Relaxed crystal structures

Cs2Zn(SeO3)2 (R-3m), relaxed in r2SCAN+rVV10:
{"group": "R-3m", "cell": {"a": 5.607, "c": 20.695}, "sites": [["Cs", "6c", 0, 0, 0.1989], ["Zn", "3a", 0, 0, 0], ["Se", "6c", 0, 0, 0.3635], ["O", "18h", 0.1593, 0.8407, 0.6015]]}

Cs3Zn4Sb5O18 (P321), relaxed in r2SCAN+rVV10:
{"group": "P321", "cell": {"a": 9.228, "c": 7.056}, "sites": [["Cs", "3f", 0.3215, 0, 0.5], ["Zn", "1a", 0, 0, 0], ["Zn", "3e", 0.3234, 0, 0], ["Sb", "3e", 0.6708, 0, 0], ["Sb", "2d", "1/3", "2/3", -0.0114], ["O", "6g", 0.1256, 0.2339, 0.1484], ["O", "6g", 0.4543, 0.2425, 0.1599], ["O", "6g", 0.4361, 0.5554, 0.1371]]}

CsZn4SbO7 (P63mc), relaxed in r2SCAN+rVV10:
{"group": "P6_3mc", "cell": {"a": 6.165, "c": 10.015}, "sites": [["Cs", "2b", "2/3", "1/3", 0.5], ["Sb", "2b", "2/3", "1/3", 0.8729], ["Zn", "2a", 0, 0, 0.4306], ["Zn", "6c", 0.1733, 0.8267, 0.6847], ["O", "6c", 0.5117, 0.4883, 0.7584], ["O", "2a", 0, 0, 0.2357], ["O", "6c", 0.1786, 0.8214, 0.4888]]}

CsZnAsO4 (Pna21), relaxed in r2SCAN+rVV10:
{"group": "Pna2_1", "cell": {"a": 9.605, "b": 9.395, "c": 5.506}, "sites": [["Cs", "4a", 0.003, 0.213, 0.25], ["Zn", "4a", 0.1808, 0.5866, 0.2445], ["As", "4a", 0.1926, 0.4157, 0.7433], ["O", "4a", 0.0197, 0.3927, 0.7438], ["O", "4a", 0.2653, 0.2703, 0.617], ["O", "4a", 0.2519, 0.4396, 0.0302], ["O", "4a", 0.2402, 0.5589, 0.5754]]}

Cs4Zn7Te5O24 (P312), relaxed in r2SCAN+rVV10:
{"group": "P312", "cell": {"a": 10.577, "c": 7.046}, "sites": [["Cs", "1f", "2/3", "1/3", 0.5], ["Cs", "3k", 0.1769, 0.8231, 0.5], ["Zn", "1e", "2/3", "1/3", 0], ["Zn", "3j", 0.1736, 0.8264, 0], ["Zn", "3j", 0.4982, 0.5018, 0], ["Te", "1a", 0, 0, 0], ["Te", "1c", "1/3", "2/3", 0], ["Te", "3j", 0.8295, 0.1705, 0], ["O", "6l", 0.1599, 0.0116, 0.15], ["O", "6l", 0.6865, 0.0102, 0.1413], ["O", "6l", 0.1786, 0.5137, 0.1504], ["O", "6l", 0.6795, 0.5151, 0.1527]]}

Cs3Zn4Sb5O18 (C2), relaxed in r2SCAN+rVV10:
{"group": "C2", "cell": {"a": 5.292, "b": 27.89, "c": 7.161, "beta": 89.92}, "sites": [["Cs", "2b", 0, 0.228, 0.5], ["Cs", "2b", 0, 0.558, 0.5], ["Cs", "2b", 0, 0.89, 0.5], ["Sb", "2a", 0, 0.0029, 0], ["Sb", "2a", 0, 0.1137, 0], ["Zn", "2a", 0, 0.2286, 0], ["Sb", "2a", 0, 0.3348, 0], ["Zn", "2a", 0, 0.4497, 0], ["Zn", "2a", 0, 0.556, 0], ["Sb", "2a", 0, 0.6706, 0], ["Zn", "2a", 0, 0.7768, 0], ["Sb", "2a", 0, 0.8921, 0], ["O", "4c", 0.3136, 0.003, 0.1402], ["O", "4c", 0.3255, 0.1155, 0.1417], ["O", "4c", 0.3303, 0.22, 0.1438], ["O", "4c", 0.3223, 0.3423, 0.1511], ["O", "4c", 0.3549, 0.4469, 0.1492], ["O", "4c", 0.3551, 0.5587, 0.1498], ["O", "4c", 0.3216, 0.663, 0.1525], ["O", "4c", 0.3323, 0.7855, 0.1453], ["O", "4c", 0.3252, 0.8899, 0.1417]]}

Cs3Zn4Sb5O18 (C2), relaxed in r2SCAN+rVV10:
{"group": "C2", "cell": {"a": 5.296, "b": 27.945, "c": 7.068, "beta": 88.69}, "sites": [["Cs", "2b", 0, 0, 0.5], ["Cs", "2b", 0, 0.3564, 0.5], ["Cs", "2b", 0, 0.6861, 0.5], ["Zn", "2a", 0, 0.0086, 0], ["Sb", "2a", 0, 0.1249, 0], ["Sb", "2a", 0, 0.2367, 0], ["Zn", "2a", 0, 0.3532, 0], ["Sb", "2a", 0, 0.4563, 0], ["Sb", "2a", 0, 0.5687, 0], ["Zn", "2a", 0, 0.6811, 0], ["Sb", "2a", 0, 0.7939, 0], ["Zn", "2a", 0, 0.9037, 0], ["O", "4c", 0.3405, 0.0175, 0.1477], ["O", "4c", 0.3223, 0.1231, 0.1453], ["O", "4c", 0.3206, 0.2368, 0.1433], ["O", "4c", 0.3197, 0.3415, 0.1439], ["O", "4c", 0.3021, 0.4613, 0.1504], ["O", "4c", 0.3176, 0.5754, 0.1506], ["O", "4c", 0.3519, 0.6799, 0.1477], ["O", "4c", 0.3116, 0.7833, 0.1585], ["O", "4c", 0.3257, 0.9074, 0.1525]]}

Cs3Zn4Sb5O18 (C2/m), relaxed in r2SCAN+rVV10:
{"group": "C2/m", "cell": {"a": 5.359, "b": 27.693, "c": 7.438, "beta": 105.68}, "sites": [["Cs", "2d", 0, 0.5, 0.5], ["Cs", "4h", 0, 0.1594, 0.5], ["Sb", "2a", 0, 0, 0], ["Sb", "4g", 0, 0.11, 0], ["Sb", "4g", 0, 0.2221, 0], ["Zn", "4g", 0, 0.337, 0], ["Zn", "4g", 0, 0.4453, 0], ["O", "4i", 0.7382, 0, 0.1359], ["O", "8j", 0.74, 0.1123, 0.1372], ["O", "8j", 0.7295, 0.2256, 0.1439], ["O", "8j", 0.7, 0.3314, 0.1497], ["O", "8j", 0.7018, 0.4439, 0.1541]]}

Cs3Zn4Sb5O18 (P-62c), relaxed in r2SCAN+rVV10:
{"group": "P-62c", "cell": {"a": 9.228, "c": 14.1}, "sites": [["Cs", "6h", 0.32, -0.0096, 0.25], ["Zn", "2a", 0, 0, 0], ["Zn", "6g", 0.3235, 0, 0], ["Sb", "6g", 0.6709, 0, 0], ["Sb", "4f", "1/3", "2/3", -0.0069], ["O", "12i", 0.1255, 0.234, 0.0742], ["O", "12i", 0.4538, 0.2423, 0.0805], ["O", "12i", 0.4357, 0.5556, 0.0682]]}

Cs3Zn4Sb5O18 (R32), relaxed in r2SCAN+rVV10:
{"group": "R32", "cell": {"a": 9.229, "c": 21.145}, "sites": [["Cs", "9e", 0.3299, 0, 0.5], ["Zn", "3a", 0, 0, 0], ["Zn", "9d", 0.3232, 0, 0], ["Sb", "9d", 0.6711, 0, 0], ["Sb", "6c", 0, 0, 0.3289], ["O", "18f", 0.1255, 0.2344, 0.0495], ["O", "18f", 0.4542, 0.2428, 0.0538], ["O", "18f", 0.4357, 0.5555, 0.0454]]}

Cs3Zn4Sb5O18 (C2/m), relaxed in r2SCAN+rVV10:
{"group": "C2/m", "cell": {"a": 5.005, "b": 16.965, "c": 27.7, "beta": 127.58}, "sites": [["Cs", "4i", 0.0062, 0, 0.0637], ["Cs", "4i", -0.0266, 0, 0.1915], ["Cs", "4i", -0.0691, 0, 0.3781], ["Sb", "4g", 0, 0.3091, 0], ["Zn", "8j", -0.0172, 0.3219, 0.1085], ["Sb", "8j", -0.0236, 0.3095, 0.2205], ["Zn", "8j", -0.0838, 0.327, 0.3219], ["Sb", "8j", -0.0293, 0.3104, 0.4385], ["O", "8j", 0.0081, 0.3852, 0.0525], ["O", "8j", -0.0434, 0.3826, 0.1664], ["O", "8j", 0.0161, 0.3853, 0.2765], ["O", "8j", -0.0301, 0.3857, 0.3896], ["O", "4h", 0, 0.3761, 0.5], ["O", "8j", -0.0073, 0.2214, 0.0521], ["O", "8j", -0.0145, 0.2173, 0.1734], ["O", "8j", -0.0306, 0.2234, 0.2759], ["O", "8j", -0.0026, 0.2177, 0.3975], ["O", "4h", 0, 0.2197, 0.5]]}

Cs3Zn4Sb5O18 (P-1), relaxed in r2SCAN+rVV10:
{"group": "P-1", "cell": {"a": 4.973, "b": 8.95, "c": 27.76, "alpha": 99.3, "beta": 128.16, "gamma": 73.81}, "sites": [["Cs", "2i", 0.0135, -0.0049, 0.066], ["Cs", "2i", 0.0212, -0.0128, 0.2073], ["Cs", "2i", 0.0392, -0.0062, 0.3986], ["Sb", "2i", 0.6875, 0.6349, 0.7791], ["Zn", "2i", 0.6881, 0.6518, 0.8921], ["Sb", "2i", 0.693, 0.6175, 0.0005], ["Zn", "2i", 0.6744, 0.6377, 0.1093], ["Sb", "2i", 0.694, 0.6008, 0.2201], ["Sb", "2i", 0.7207, 0.6017, 0.3375], ["Zn", "2i", 0.6882, 0.6509, 0.4454], ["Sb", "2i", 0.659, 0.6262, 0.5517], ["Zn", "2i", 0.6228, 0.6687, 0.6597], ["O", "2i", 0.6375, 0.7761, 0.8332], ["O", "2i", 0.6057, 0.7714, 0.9485], ["O", "2i", 0.6325, 0.765, 0.0537], ["O", "2i", 0.5904, 0.7546, 0.1682], ["O", "2i", 0.6654, 0.7363, 0.2806], ["O", "2i", 0.5927, 0.7594, 0.378], ["O", "2i", 0.6216, 0.7685, 0.5027], ["O", "2i", 0.5584, 0.777, 0.5988], ["O", "2i", 0.5862, 0.775, 0.7227], ["O", "2i", 0.7729, 0.4518, 0.8273], ["O", "2i", 0.7773, 0.447, 0.9473], ["O", "2i", 0.7767, 0.4402, 0.0521], ["O", "2i", 0.7895, 0.4252, 0.1735], ["O", "2i", 0.7909, 0.4323, 0.2779], ["O", "2i", 0.8047, 0.4244, 0.3836], ["O", "2i", 0.7902, 0.4436, 0.5077], ["O", "2i", 0.7592, 0.452, 0.608], ["O", "2i", 0.768, 0.4488, 0.727]]}
